Relaxed structures from a DFT study of these cases:
- bulk tetragonal (P4mm) KNbO3; stress-free
- bulk fcc Pt; stress-free
- a shorted capacitor of tetragonal (P4mm) KNbO3 (001) between Pt(001) electrodes; 17 cation planes thick, ending in NbO2, fcc Pt strained to fit the film, abrupt single-domain model

They can include metastable forms, forms that only their symmetry keeps from distorting, and reference structures, such as a clean host or a free molecule. Many lattices were held, and may come from another functional. Learned potentials proposed many of the starting structures, and made any amorphous part.

A periodic stack of film and electrode (8 K, 9 Nb, 26 O and 10 Pt atoms), relaxed in r2SCAN+rVV10 with its third lattice vector free:
53
Lattice="3.9696 0 0 0 3.9696 0 0 0 44.3574" pbc="T T T"
K 0 0 0.037
O 1.985 0 1.953
O 0 1.985 1.953
Nb 1.985 1.985 2.078
K 0 0 4.042
O 1.985 1.985 3.959
O 1.985 0 5.986
O 0 1.985 5.986
Nb 1.985 1.985 6.115
O 1.985 1.985 7.996
K 0 0 8.072
O 1.985 0 10.022
O 0 1.985 10.022
Nb 1.985 1.985 10.151
O 1.985 1.985 12.033
K 0 0 12.111
O 1.985 0 14.059
O 0 1.985 14.059
Nb 1.985 1.985 14.188
K 0 0 16.145
O 1.985 1.985 16.071
O 1.985 0 18.097
O 0 1.985 18.097
Nb 1.985 1.985 18.222
O 1.985 1.985 20.109
K 0 0 20.184
O 1.985 0 22.133
O 0 1.985 22.133
Nb 1.985 1.985 22.247
O 1.985 1.985 24.147
K 0 0 24.206
O 1.985 0 26.165
O 0 1.985 26.165
Nb 1.985 1.985 26.254
K 0 0 28.187
O 1.985 1.985 28.177
O 1.985 0 30.082
O 0 1.985 30.082
Nb 1.985 1.985 30.233
Pt 1.985 0 32.308
Pt 0 1.985 32.308
Pt 0 0 34.338
Pt 1.985 1.985 34.291
Pt 1.985 0 36.254
Pt 0 1.985 36.254
Pt 0 0 38.173
Pt 1.985 1.985 38.212
Pt 1.985 0 40.193
Pt 0 1.985 40.193
O 1.985 0 42.382
O 0 1.985 42.382
Nb 1.985 1.985 42.389
O 1.985 1.985 44.284
